Relaxed point defects in Sc2Si2Te3Se2S (P1)

Each is one defect in a periodic cell, named by the atoms that it adds and removes. Nearby atoms may have rearranged, and its site needn't be the most stable one. Unless it was free, the lattice is the bulk crystal's, which may come from another functional.

Sc in place of one Se atom (S5Sc11Se9Si10Te15, charge +2, atomic moments summing to 0.6 μB), loosely relaxed in r2SCAN+rVV10:
50
Lattice="-6.8112 4.091 -7.0277 0.0098 -11.6066 0.0006 -9.9239 1.7134 7.0283" pbc="T T T"
Sc -6.798 0.262 -6.915
Si -7.169 -7.148 -5.526
Se -8.022 2.169 -5.349
Te -7.958 -1.935 -5.177
Sc -6.6 -4.801 -3.842
Te -5.746 1.921 -2.091
Te -8.988 -7.905 -2.022
Te -2.268 -7.923 -2.034
Te -8.959 -3.949 -2.025
Te -5.594 -2.094 -2.008
Te -12.33 -2 -1.963
Te -2.203 -3.858 -1.944
Te -12.364 2.032 -1.933
S -12.409 -5.878 -1.56
S -5.659 -5.841 -1.61
S -9.113 -0.098 -1.61
S -2.352 -0.053 -1.468
Si -6.999 -0.105 -1.265
Si -10.291 -5.943 -1.202
Si -3.473 -5.877 -1.233
Si -13.589 0.012 -1.136
Sc -3.574 -9.804 -0.237
Sc -13.38 -3.963 -0.08
Sc -6.793 -7.819 -0.045
Sc -6.671 -3.91 0.039
Sc -10.072 -1.958 -0.028
Sc -3.286 -1.991 0.041
Sc -10.084 1.833 -0.044
Sc -13.401 3.887 0.074
Si -3.534 -5.956 1.043
Si -6.85 -0.068 1.007
Si -10.18 -5.87 1.062
Si -13.506 0.057 1.148
Se -14.611 -2.018 1.544
Se -4.566 -7.941 1.556
Se -11.207 -3.885 1.602
Se -7.897 -2.03 1.623
Se -7.905 1.89 1.595
Se -11.209 -7.836 1.67
Se -4.509 -3.965 1.661
Se -14.573 1.973 1.771
Te -7.814 -5.864 1.87
Te -11.142 -0.052 1.943
Te -4.5 -0.046 1.858
Te -14.573 -5.689 1.955
Te -8.851 -7.971 5.057
Te -8.916 -0.163 5.307
S -8.888 -3.96 5.44
Si -10.204 1.827 6.223
Sc -9.829 -5.883 6.723

Sc in place of one Se atom (S5Sc11Se9Si10Te15, charge +4, atomic moments summing to 0.5 μB), relaxed in r2SCAN+rVV10:
50
Lattice="-6.8112 4.091 -7.0277 0.0098 -11.6066 0.0006 -9.9239 1.7134 7.0283" pbc="T T T"
Si -6.829 -7.551 -6.011
Se -7.882 -5.488 -5.511
Se -7.912 2.124 -5.378
Te -7.846 -1.772 -5.188
Sc -6.736 -4.22 -3.438
Te -2.349 -7.844 -2.157
Te -8.859 -7.876 -2.072
Te -2.17 -3.794 -2.021
Te -12.258 -1.968 -1.967
Te -5.554 -1.98 -1.984
Te -5.628 1.989 -2.044
Te -9.005 -3.823 -1.888
Te -12.328 1.925 -1.932
S -12.295 -5.981 -1.732
S -5.651 -5.704 -1.602
S -9.072 -0.052 -1.6
S -2.311 -0.005 -1.571
Si -3.454 -5.771 -1.254
Si -10.202 -5.979 -1.228
Si -6.971 0.024 -1.234
Si -13.606 -0.059 -1.061
Sc -13.175 -4.118 -0.338
Sc -3.411 -9.739 -0.13
Sc -10.009 1.89 -0.058
Sc -16.625 1.973 -0.063
Sc -6.712 -7.783 -0.021
Sc -3.206 -1.932 -0.013
Sc -13.335 3.838 -0.002
Sc -10.059 -1.842 0.066
Sc -6.617 -3.831 0.159
Si -3.469 -5.892 1.035
Si -10.142 -5.845 1.043
Si -6.799 -0.019 1.038
Si -13.524 0.088 1.238
Se -11.222 -3.866 1.544
Se -11.166 -7.815 1.631
Se -4.512 -7.84 1.596
Se -7.846 1.948 1.615
Se -4.393 -3.876 1.663
Se -7.863 -1.967 1.672
Se -14.565 2.077 1.693
Te -14.422 -5.599 1.831
Te -4.438 -0.036 1.846
Te -7.787 -5.815 1.881
Te -11.133 0.052 1.968
Te -8.783 -7.871 5.005
Te -8.762 -0.253 5.026
S -8.884 -4.053 5.434
Si -10.101 1.729 5.779
Sc -10.078 -5.926 6.645

Sc in place of one S atom (S4Sc11Se10Si10Te15, charge +1, atomic moments summing to 1.2 μB), loosely relaxed in r2SCAN+rVV10:
50
Lattice="-6.8112 4.091 -7.0277 0.0098 -11.6066 0.0006 -9.9239 1.7134 7.0283" pbc="T T T"
Si -6.934 -7.6 -5.939
Se -7.993 2.053 -5.369
Se -7.92 -5.599 -5.296
Te -8.059 -1.716 -5.288
Sc -6.479 -5.851 -2.732
Te -8.847 -7.761 -1.991
Te -8.87 -3.891 -1.98
Te -12.26 -2.022 -1.956
Te -5.613 -2.031 -1.987
Te -2.269 -7.794 -1.917
Te -2.284 -3.859 -1.941
Te -12.301 1.993 -1.934
Te -5.61 1.998 -1.935
S -12.373 -5.841 -1.505
Si -3.931 -5.817 -1.49
S -9.038 -0.03 -1.53
S -2.328 -0.003 -1.511
Si -10.247 -5.831 -1.16
Si -13.572 -0.03 -1.158
Si -6.914 -0.029 -1.175
Sc -3.322 -9.683 -0.02
Sc -13.354 -3.893 -0.024
Sc -10.012 -1.936 0.004
Sc -3.322 -1.948 -0.035
Sc -10.007 1.887 -0.02
Sc -13.368 3.843 0.038
Sc -6.691 -7.838 0.148
Sc -6.668 -3.821 0.099
Si -3.598 -5.815 0.792
Si -10.134 -5.831 1.105
Si -13.519 -0.017 1.111
Si -6.812 -0.034 1.096
Se -4.494 -7.791 1.635
Se -4.502 -3.854 1.64
Se -11.185 -7.808 1.657
Se -11.202 -3.864 1.652
Se -14.575 -2.005 1.65
Se -7.892 -1.984 1.696
Se -14.581 1.939 1.666
Se -7.913 1.901 1.707
Te -11.147 -0.013 1.905
Te -4.46 -0.006 1.904
Te -14.527 -5.77 1.998
Te -7.788 -5.802 1.951
Te -8.818 -7.922 5.073
Te -8.791 -0.276 5.076
S -8.873 -4.109 5.448
Si -10.127 1.699 5.851
Sc -9.9 -5.975 6.956
Sc -9.915 -2.195 6.957

Sc in place of one S atom (S4Sc11Se10Si10Te15, charge +3), loosely relaxed in r2SCAN+rVV10:
50
Lattice="-6.8112 4.091 -7.0277 0.0098 -11.6066 0.0006 -9.9239 1.7134 7.0283" pbc="T T T"
Si -6.932 -7.59 -5.903
Se -7.956 -5.565 -5.308
Te -8.105 -1.734 -5.309
Se -7.963 2.051 -5.32
Sc -6.106 -4.763 -3.458
Te -2.383 -7.78 -1.989
Te -2.196 -3.801 -1.962
Te -8.834 -7.892 -1.946
Te -8.743 -3.939 -1.895
Te -5.564 -2.126 -1.939
Te -12.27 -2.045 -1.941
Te -5.658 1.868 -1.934
Te -12.309 1.977 -1.923
Si -3.883 -5.694 -1.568
S -9.097 -0.115 -1.552
S -12.312 -5.877 -1.515
S -2.33 -0.004 -1.493
Si -10.175 -5.929 -1.155
Si -7 -0.117 -1.165
Si -13.575 -0.045 -1.144
Sc -3.392 -9.706 -0.064
Sc -13.326 -3.973 -0.061
Sc -10.066 -1.958 0.029
Sc -3.25 -1.956 0.02
Sc -10.071 1.821 -0.012
Sc -16.687 1.895 -0.022
Sc -13.333 3.848 0.057
Sc -6.791 -8.048 0.205
Sc -6.706 -3.748 0.306
Si -3.65 -5.804 0.748
Si -10.127 -5.879 1.113
Si -6.828 -0.127 1.116
Si -13.493 0.078 1.133
Se -4.536 -7.799 1.566
Se -11.197 -3.907 1.649
Se -14.598 -1.976 1.575
Se -11.174 -7.849 1.691
Se -4.482 -3.849 1.689
Se -14.584 1.975 1.739
Se -7.964 -2.012 1.816
Se -7.951 1.788 1.753
Te -7.755 -5.89 1.927
Te -4.476 -0.03 1.909
Te -11.158 -0.05 1.971
Te -14.544 -5.715 2.051
Te -8.84 -7.91 5.078
Te -8.786 -0.263 5.143
S -8.872 -4.1 5.453
Si -10.131 1.716 5.884
Sc -9.989 -5.944 6.853

Sc in place of one S atom (S4Sc11Se10Si10Te15, charge +5), loosely relaxed in r2SCAN+rVV10:
50
Lattice="-6.8112 4.091 -7.0277 0.0098 -11.6066 0.0006 -9.9239 1.7134 7.0283" pbc="T T T"
Si -6.845 -7.64 -5.952
Se -7.976 -5.6 -5.445
Se -7.948 2.038 -5.358
Te -8.033 -1.684 -5.233
Sc -6.847 -3.853 -3.811
Te -2.233 -7.975 -2.124
Te -2.172 -3.782 -2.066
Te -12.308 1.946 -1.96
Te -8.838 -7.885 -1.945
Te -12.282 -2.062 -1.95
Te -5.592 -2.061 -1.87
Te -5.677 1.914 -1.916
Te -8.89 -3.899 -1.793
S -12.335 -5.906 -1.576
S -9.104 -0.11 -1.53
S -2.332 -0.062 -1.529
Si -13.568 -0.06 -1.168
Si -10.234 -5.977 -1.149
Si -2.801 -5.884 -1.057
Si -7.021 -0.054 -1.1
Sc -3.403 -9.797 -0.072
Sc -13.305 -4.034 -0.08
Sc -3.246 -1.949 0.036
Sc -10.103 1.831 -0.021
Sc -13.342 3.83 0.029
Sc -10.141 -1.916 0.081
Sc -6.85 -8.047 0.228
Sc -6.81 -3.694 0.335
Si -10.159 -5.876 1.117
Si -3.684 -5.903 1.06
Si -13.547 0.045 1.11
Si -6.87 -0.097 1.176
Se -4.548 -7.904 1.641
Se -14.632 -2.014 1.611
Se -11.186 -7.859 1.685
Se -11.22 -3.908 1.664
Se -4.501 -3.882 1.676
Se -14.612 1.961 1.712
Se -7.99 1.816 1.798
Te -7.78 -5.87 1.922
Se -8.01 -1.984 1.86
Te -4.484 -0.066 1.923
Te -14.467 -5.804 1.965
Te -11.225 -0.016 1.992
Te -8.775 -7.972 5.014
Te -8.758 -0.271 5.058
S -8.88 -4.106 5.423
Si -10.119 1.68 5.836
Sc -9.864 -6.041 6.753
Sc -9.79 -2.142 6.923

Sc in place of one S atom (S4Sc11Se10Si10Te15, charge -1), loosely relaxed in r2SCAN+rVV10:
50
Lattice="-6.8112 4.091 -7.0277 0.0098 -11.6066 0.0006 -9.9239 1.7134 7.0283" pbc="T T T"
Si -6.975 -7.716 -5.444
Se -8.111 1.828 -5.358
Se -7.951 -5.445 -5.27
Te -8.117 -1.735 -5.285
Sc -6.369 -6.467 -3.137
Te -2.34 -3.885 -1.959
Te -12.254 -1.987 -1.96
Te -5.606 -1.943 -1.968
Te -8.88 -7.758 -1.942
Te -2.186 -7.843 -1.894
Te -8.853 -3.823 -1.941
Te -12.306 1.996 -1.937
Te -5.576 2.126 -1.921
Si -3.937 -5.921 -1.604
S -12.346 -5.8 -1.53
S -9.045 0.033 -1.546
S -2.243 -0.019 -1.336
Si -10.237 -5.761 -1.161
Si -6.93 0.071 -1.215
Si -13.592 -0.015 -1.15
Sc -13.316 -3.872 0.002
Sc -3.321 -1.977 -0.025
Sc -16.703 -1.897 0.011
Sc -10.049 -1.883 -0.016
Sc -10.031 1.93 -0.025
Sc -13.365 3.877 0.04
Sc -3.237 -9.665 0.054
Sc -6.747 -3.722 0.123
Sc -6.752 -7.818 0.211
Si -3.638 -5.86 0.703
Si -10.132 -5.787 1.107
Si -13.524 0.008 1.126
Si -6.787 0.049 1.065
Se -4.532 -7.79 1.644
Se -4.559 -3.91 1.572
Se -11.132 -7.792 1.654
Se -11.125 -3.799 1.682
Se -14.545 -1.986 1.682
Se -7.89 -1.888 1.677
Se -7.922 1.926 1.747
Se -14.602 1.96 1.662
Te -14.252 -5.764 1.936
Te -11.151 0.037 1.911
Te -4.458 -0.002 1.918
Te -7.79 -5.749 1.971
Te -8.825 -8.01 5.244
Te -8.835 -0.244 5.203
S -8.894 -4.138 5.463
Si -10.08 1.665 6.277
Sc -9.963 -2.243 6.96

Sc in place of one S atom (S4Sc11Se10Si10Te15, charge +2, atomic moments summing to 0.6 μB), loosely relaxed in r2SCAN+rVV10:
50
Lattice="-6.8112 4.091 -7.0277 0.0098 -11.6066 0.0006 -9.9239 1.7134 7.0283" pbc="T T T"
Si -6.931 -7.592 -5.921
Se -7.927 -5.577 -5.29
Te -8.084 -1.733 -5.296
Se -7.979 2.062 -5.326
Sc -6.058 -4.837 -3.247
Te -2.332 -7.785 -1.967
Te -8.831 -7.847 -1.948
Te -8.853 -3.907 -1.944
Te -2.224 -3.82 -1.936
Te -5.573 -2.061 -1.937
Te -12.278 -2.04 -1.945
Te -5.633 1.913 -1.914
Te -12.317 1.965 -1.919
S -12.329 -5.869 -1.515
Si -3.898 -5.738 -1.55
S -9.089 -0.089 -1.537
S -2.335 -0.014 -1.498
Si -6.984 -0.077 -1.173
Si -10.198 -5.901 -1.15
Si -13.59 -0.054 -1.131
Sc -13.34 -3.962 -0.053
Sc -3.346 -9.691 -0.04
Sc -10.043 -1.978 0.015
Sc -3.279 -1.957 0.016
Sc -10.061 1.844 -0.014
Sc -13.363 3.852 0.048
Sc -6.78 -8.008 0.206
Sc -6.699 -3.817 0.169
Si -3.624 -5.806 0.752
Si -10.142 -5.867 1.115
Si -6.808 -0.105 1.103
Si -13.514 0.029 1.146
Se -4.526 -7.788 1.575
Se -14.607 -2.01 1.623
Se -11.193 -7.841 1.678
Se -11.208 -3.899 1.661
Se -4.506 -3.865 1.652
Se -7.913 -2.021 1.741
Se -7.941 1.808 1.747
Se -14.581 1.956 1.722
Te -7.772 -5.876 1.931
Te -11.16 -0.053 1.947
Te -4.461 -0.013 1.918
Te -14.53 -5.75 2.011
Te -8.821 -7.929 5.065
Te -8.79 -0.271 5.11
S -8.884 -4.107 5.463
Si -10.135 1.704 5.87
Sc -9.973 -5.974 6.887
Sc -9.894 -2.19 6.999

Sc in place of one S atom (S4Sc11Se10Si10Te15, charge +4, atomic moments summing to 0.6 μB), relaxed in r2SCAN+rVV10:
50
Lattice="-6.8112 4.091 -7.0277 0.0098 -11.6066 0.0006 -9.9239 1.7134 7.0283" pbc="T T T"
Si -6.941 -7.589 -5.92
Se -7.974 -5.558 -5.337
Te -8.077 -1.718 -5.329
Se -7.974 2.049 -5.342
Sc -6.154 -4.745 -3.485
Te -2.37 -7.784 -2.004
Te -8.843 -7.888 -1.936
Te -8.757 -3.946 -1.899
Te -2.159 -3.858 -1.882
Te -12.257 -2.06 -1.936
Te -5.577 -2.127 -1.946
Te -5.682 1.875 -1.945
Te -12.291 1.968 -1.908
Si -3.891 -5.725 -1.674
S -12.318 -5.884 -1.517
S -9.11 -0.118 -1.525
S -2.342 -0.009 -1.517
Si -7.007 -0.111 -1.153
Si -10.187 -5.929 -1.14
Si -13.55 -0.055 -1.131
Sc -3.407 -9.718 -0.085
Sc -13.336 -3.984 -0.066
Sc -10.059 -1.971 0.045
Sc -3.275 -1.911 0.027
Sc -10.074 1.818 0.018
Sc -16.6 1.911 0.009
Sc -13.322 3.854 0.06
Sc -6.815 -8.05 0.207
Sc -6.733 -3.74 0.306
Si -3.596 -5.779 0.686
Si -10.136 -5.872 1.138
Si -6.838 -0.126 1.129
Si -13.491 0.066 1.149
Se -4.519 -7.744 1.498
Se -4.473 -3.862 1.641
Se -14.598 -1.99 1.583
Se -11.183 -7.842 1.71
Se -11.221 -3.914 1.683
Se -7.965 -2.013 1.838
Se -7.953 1.79 1.777
Se -14.553 1.977 1.773
Te -7.756 -5.883 1.93
Te -4.48 -0.01 1.917
Te -11.172 -0.081 2.034
Te -14.563 -5.713 2.051
Te -8.846 -7.913 5.052
Te -8.782 -0.26 5.135
S -8.845 -4.094 5.461
Si -10.141 1.72 5.868
Sc -9.956 -5.948 6.845

Si in place of one Sc atom (S5Sc9Se10Si11Te15, charge +3), loosely relaxed in r2SCAN+rVV10:
50
Lattice="-6.8112 4.091 -7.0277 0.0098 -11.6066 0.0006 -9.9239 1.7134 7.0283" pbc="T T T"
Si -6.931 -7.557 -5.876
Se -7.968 2.03 -5.381
Te -7.848 -1.933 -5.341
Se -7.825 -5.553 -5.177
Te -3.015 -8.348 -2.093
Te -5.796 2.273 -2.117
Te -8.963 -7.839 -1.96
Te -2.274 -4.048 -2.01
Te -8.902 -3.782 -1.973
Te -12.249 -2.011 -2.04
Te -5.549 -1.992 -1.983
Te -12.352 1.954 -1.997
S -12.352 -5.828 -1.625
S -8.929 0.046 -1.588
S -5.826 -5.814 -1.507
S -2.46 -0.065 -1.417
Si -3.705 -5.986 -1.259
Si -10.218 -5.769 -1.219
Si -13.553 -0.077 -1.184
Si -6.811 -0.005 -1.166
Sc -13.286 -3.919 -0.161
Sc -9.996 -1.893 -0.059
Sc -13.35 3.877 -0.062
Sc -6.669 -3.855 0.018
Sc -3.33 -2.086 0.002
Sc -10.029 1.891 -0.023
Sc -6.757 -7.667 0.128
Si -16.352 -1.855 0.174
Sc -3.174 -9.854 0.391
Si -3.496 -6.029 1.004
Si -10.181 -5.805 1.049
Si -13.467 0.042 1.076
Si -6.813 0.041 1.115
Se -11.208 -7.787 1.614
Se -11.246 -3.826 1.574
Se -14.535 -1.994 1.638
Se -7.87 -1.944 1.625
Se -14.568 1.976 1.622
Se -4.566 -7.919 1.738
Se -4.417 -4.024 1.655
Se -7.899 1.975 1.708
Te -14.461 -5.753 1.764
Te -11.144 -0.01 1.928
Te -7.858 -5.727 1.966
Te -4.483 -0.176 2
Te -8.866 -0.167 5.032
Te -9.2 -7.637 5.217
S -8.927 -4.282 5.646
Si -10.258 1.736 5.921
Sc -9.878 -2.155 6.941

Si in place of one Sc atom (S5Sc9Se10Si11Te15, charge -1), relaxed in r2SCAN+rVV10:
50
Lattice="-6.8112 4.091 -7.0277 0.0098 -11.6066 0.0006 -9.9239 1.7134 7.0283" pbc="T T T"
Si -6.98 -7.539 -5.929
Se -8.031 -5.595 -5.371
Se -7.998 2.064 -5.384
Te -7.934 -1.695 -5.113
Te -8.93 -7.808 -1.959
Te -2.28 -7.836 -1.986
Te -8.968 -3.833 -1.963
Te -2.284 -3.841 -1.959
Te -12.295 -2.01 -1.972
Te -5.606 -2.012 -1.97
Te -12.317 1.978 -1.954
Te -5.627 1.966 -1.961
S -12.376 -5.837 -1.534
S -5.688 -5.836 -1.526
S -9.059 -0.036 -1.536
S -2.348 -0.041 -1.534
Si -3.554 -5.854 -1.174
Si -10.253 -5.832 -1.171
Si -13.627 -0.029 -1.189
Si -6.927 -0.026 -1.184
Sc -3.311 -9.708 -0.036
Sc -6.674 -7.748 -0.003
Sc -13.39 -3.902 -0.036
Sc -6.675 -3.915 -0.04
Sc -10.041 -1.947 -0.007
Sc -3.342 -1.948 0
Sc -10.038 1.891 -0.039
Sc -13.397 3.868 -0.009
Si -10.179 -5.833 1.09
Si -3.454 -5.829 1.087
Si -13.543 -0.053 1.072
Si -6.845 -0.031 1.082
Se -11.224 -7.812 1.644
Se -4.523 -7.801 1.648
Se -4.544 -3.859 1.64
Se -14.59 -2.012 1.605
Se -7.886 -2.014 1.637
Se -14.57 1.933 1.643
Se -7.889 1.943 1.648
Se -11.233 -3.869 1.653
Te -14.529 -5.808 1.895
Te -7.82 -5.814 1.898
Te -11.169 -0.008 1.886
Te -4.493 -0.005 1.896
Te -8.829 -7.915 5.081
Te -8.841 -0.295 5.074
S -8.925 -4.132 5.484
Si -10.14 1.708 5.865
Si -9.911 -6.028 6.971
Sc -9.915 -2.227 7

Si in place of one Te atom (S5Sc10Se10Si11Te14, charge +2), loosely relaxed in r2SCAN+rVV10:
50
Lattice="-6.8112 4.091 -7.0277 0.0098 -11.6066 0.0006 -9.9239 1.7134 7.0283" pbc="T T T"
Si -6.815 -7.611 -5.883
Se -7.963 2.042 -5.377
Te -7.997 -1.749 -5.167
Se -7.716 -5.6 -5.11
Te -5.695 2.197 -2.185
Te -2.231 -4.02 -2.081
Te -9.043 -7.771 -2.044
Te -9.004 -3.756 -2.003
Te -12.271 -2.008 -2.044
Te -5.56 -1.943 -2.007
Te -12.307 1.941 -1.967
S -12.418 -5.825 -1.602
S -5.894 -5.631 -1.608
S -8.93 0.084 -1.593
S -2.306 -0.168 -1.533
Si -3.788 -5.833 -1.319
Si -10.292 -5.766 -1.229
Si -13.59 -0.063 -1.192
Si -6.813 0.05 -1.186
Si -3.597 -8.181 -1.128
Sc -6.831 -7.603 -0.146
Sc -13.317 -3.911 -0.109
Sc -10.03 -1.838 -0.072
Sc -6.762 -3.777 -0.033
Sc -3.313 -2.114 -0.05
Sc -10.007 1.942 -0.045
Sc -13.334 3.841 -0.034
Sc -16.54 -1.955 0.185
Sc -2.865 -10.195 0.342
Si -3.491 -5.775 0.944
Si -10.177 -5.786 1.035
Si -13.453 -0.005 1.072
Si -6.803 0.09 1.079
Se -4.498 -7.932 1.242
Se -11.19 -7.764 1.642
Se -11.202 -3.798 1.582
Se -7.884 -1.88 1.603
Se -14.553 1.932 1.634
Se -7.834 2.059 1.621
Se -4.553 -3.896 1.661
Se -14.442 -2.009 1.702
Te -14.36 -5.812 1.885
Te -7.827 -5.733 1.879
Te -11.109 0.053 1.899
Te -4.484 -0.184 1.968
Te -9.003 -7.845 5.1
Te -8.818 -0.324 5.06
S -8.932 -4.203 5.543
Si -10.101 1.651 5.894
Sc -9.862 -2.239 6.985

Si in place of one Te atom (S5Sc10Se10Si11Te14, charge +4), relaxed in r2SCAN+rVV10:
50
Lattice="-6.8112 4.091 -7.0277 0.0098 -11.6066 0.0006 -9.9239 1.7134 7.0283" pbc="T T T"
Si -7.071 -7.571 -5.87
Se -7.955 -5.53 -5.259
Se -8.012 2.027 -5.308
Te -7.947 -1.723 -5.125
Si -4.482 -7.465 -2.652
Te -2.128 -3.859 -2.089
Te -5.555 -2.01 -2.071
Te -8.888 -7.825 -1.969
Te -8.977 -3.824 -1.995
Te -12.264 -2.004 -2.047
Te -12.265 1.929 -1.984
Te -5.399 1.955 -1.861
S -5.695 -5.822 -1.738
S -9.093 -0.036 -1.621
S -12.365 -5.867 -1.517
Si -3.477 -5.8 -1.356
S -2.3 0.001 -1.446
Si -10.222 -5.836 -1.173
Si -13.558 -0.054 -1.142
Si -7.129 -0.425 -1.035
Sc -13.245 -3.858 -0.117
Sc -6.768 -3.798 -0.051
Sc -3.263 -2.033 -0.064
Sc -6.702 -7.718 0.046
Sc -10.084 -1.915 -0.035
Sc -16.632 1.878 0.002
Sc -10.009 1.922 -0.006
Sc -13.269 3.761 -0.013
Sc -3.289 -9.86 0.216
Sc -16.447 -1.927 0.244
Si -3.423 -5.975 0.946
Si -10.143 -5.82 1.088
Si -13.41 0.004 1.125
Si -6.747 0.153 1.129
Se -4.494 -3.991 1.44
Se -7.826 -1.89 1.529
Se -4.503 -7.847 1.648
Se -11.205 -3.849 1.645
Se -11.173 -7.789 1.708
Se -14.516 1.94 1.702
Se -7.845 2.034 1.714
Te -14.532 -5.771 1.823
Se -14.366 -2.017 1.768
Te -7.77 -5.744 1.892
Te -11.064 0.024 1.949
Te -4.436 -0.142 1.976
Te -8.93 -7.821 5.136
Te -8.774 -0.275 5.111
S -8.892 -4.171 5.582
Si -10.08 1.705 5.912

Si in place of one Te atom (S5Sc10Se10Si11Te14, charge -2), relaxed in r2SCAN+rVV10:
50
Lattice="-6.8112 4.091 -7.0277 0.0098 -11.6066 0.0006 -9.9239 1.7134 7.0283" pbc="T T T"
Si -6.707 -7.543 -5.877
Se -7.994 -5.591 -5.451
Se -7.998 2.106 -5.436
Te -7.957 -1.722 -5.139
Te -8.956 -7.82 -1.966
Te -2.271 -7.82 -2.024
Te -8.972 -3.832 -1.964
Te -2.277 -3.835 -1.958
Te -5.608 -1.998 -1.972
Te -5.63 1.996 -2.003
Te -12.324 -2.025 -1.928
Te -12.342 1.98 -1.926
S -5.695 -5.834 -1.557
S -12.378 -5.83 -1.542
S -9.044 -0.029 -1.533
S -2.349 -0.043 -1.517
Si -10.273 -5.831 -1.177
Si -3.567 -5.843 -1.207
Si -13.611 -0.028 -1.15
Si -6.916 0.001 -1.202
Sc -3.297 -9.728 -0.066
Sc -6.683 -3.903 -0.057
Sc -0.001 -7.78 0
Sc -6.686 -7.747 -0.026
Sc -10.077 -1.955 -0.009
Sc -3.313 -1.925 -0.01
Sc -16.714 1.927 -0.007
Sc -10.073 1.9 -0.036
Sc -13.441 -4.016 0.071
Sc -13.453 3.962 0.075
Si -10.182 -5.835 1.089
Si -3.491 -5.84 1.059
Si -13.575 -0.036 1.117
Si -6.832 -0.014 1.061
Se -4.533 -7.816 1.624
Se -4.54 -3.871 1.628
Se -7.875 -1.997 1.612
Se -7.888 1.949 1.633
Se -11.186 -7.826 1.652
Si -14.463 -5.825 1.717
Se -11.187 -3.855 1.666
Se -14.594 -2.037 1.678
Se -14.587 1.96 1.685
Te -7.811 -5.808 1.874
Te -11.192 -0.009 1.899
Te -4.485 0.003 1.886
Te -8.858 -7.913 5.064
Te -8.846 -0.317 5.054
S -8.929 -4.121 5.518
Si -10.12 1.681 5.924

Si in place of one Te atom (S5Sc10Se10Si11Te14, charge -1, atomic moments summing to 0.4 μB), loosely relaxed in r2SCAN+rVV10:
50
Lattice="-6.8112 4.091 -7.0277 0.0098 -11.6066 0.0006 -9.9239 1.7134 7.0283" pbc="T T T"
Sc -6.8 -3.682 -7.021
Si -6.846 -7.549 -5.816
Se -8.028 -5.578 -5.392
Se -8.032 2.087 -5.375
Te -7.953 -1.723 -5.132
Te -8.949 -7.815 -1.976
Te -2.266 -7.818 -2.007
Te -8.973 -3.83 -1.966
Te -2.261 -3.829 -1.951
Te -5.601 -2 -1.981
Te -5.622 1.992 -2.006
Te -12.312 -2.019 -1.942
Te -12.329 1.961 -1.942
S -12.37 -5.836 -1.557
S -5.687 -5.828 -1.561
S -9.043 -0.029 -1.544
S -2.333 -0.035 -1.514
Si -10.262 -5.83 -1.181
Si -3.558 -5.832 -1.199
Si -6.915 -0.006 -1.208
Si -13.61 -0.034 -1.148
Sc -3.316 -9.72 -0.053
Sc -6.685 -3.904 -0.058
Sc -6.684 -7.74 -0.032
Sc -13.391 -3.968 0.023
Sc -10.053 -1.946 -0.011
Sc -3.327 -1.931 -0.01
Sc -16.707 1.924 0.004
Sc -10.047 1.896 -0.039
Sc -13.398 3.905 0.03
Si -10.179 -5.833 1.084
Si -3.491 -5.832 1.066
Si -13.556 -0.039 1.118
Si -6.837 -0.012 1.057
Se -4.536 -7.809 1.624
Si -14.534 -5.839 1.582
Se -4.547 -3.865 1.628
Se -7.87 -1.995 1.618
Se -7.886 1.953 1.632
Se -11.192 -7.817 1.656
Se -11.204 -3.861 1.669
Se -14.577 -2.043 1.67
Se -14.57 1.958 1.677
Te -7.813 -5.812 1.88
Te -11.175 -0.009 1.897
Te -4.491 0.002 1.883
Te -8.867 -7.934 5.082
Te -8.851 -0.298 5.072
S -8.931 -4.121 5.53
Si -10.126 1.681 5.96

Si in place of one Se atom (S5Sc10Se9Si11Te15, charge +2), loosely relaxed in r2SCAN+rVV10:
50
Lattice="-6.8112 4.091 -7.0277 0.0098 -11.6066 0.0006 -9.9239 1.7134 7.0283" pbc="T T T"
Si -6.915 -7.471 -5.989
Se -8.062 -5.555 -5.416
Se -7.947 2.147 -5.412
Te -7.813 -1.55 -5.117
Si -5.428 -3.032 -4.489
Te -8.925 -7.882 -1.986
Te -2.278 -7.872 -2.034
Te -2.27 -3.872 -2.026
Te -8.946 -3.825 -1.965
Te -5.576 -2.04 -1.992
Te -5.626 1.978 -2.025
Te -12.346 -1.94 -1.854
Te -12.405 1.863 -1.811
S -12.293 -5.923 -1.703
S -2.322 -0.053 -1.586
S -9.1 -0.041 -1.579
S -5.647 -5.869 -1.517
Si -6.99 0.027 -1.279
Si -10.175 -5.871 -1.218
Si -3.517 -5.869 -1.18
Si -13.713 -0.072 -0.842
Sc -13.204 -4.117 -0.259
Sc -3.361 -9.79 -0.074
Sc -0.162 -7.751 -0.068
Sc -6.68 -7.797 -0.009
Sc -6.685 -4.008 -0.009
Sc -3.223 -1.979 -0.031
Sc -10.056 -1.945 0.018
Sc -10.062 1.874 0.003
Sc -13.344 3.917 -0.022
Si -6.813 -0.109 0.998
Si -10.156 -5.857 1.054
Si -3.49 -5.917 1.097
Si -13.73 0.16 1.479
Se -11.233 -3.887 1.606
Se -4.452 -3.899 1.65
Se -7.853 -2.056 1.607
Se -7.847 1.859 1.603
Se -4.497 -7.872 1.683
Se -11.203 -7.809 1.657
Se -14.63 2.273 1.652
Te -4.472 -0.111 1.842
Te -7.804 -5.858 1.909
Te -14.485 -5.591 1.85
Te -11.241 -0.016 1.968
Te -8.766 -0.227 4.968
Te -8.809 -7.841 5.102
S -8.965 -4.14 5.559
Si -10.116 1.715 5.804
Sc -9.839 -2.08 6.891
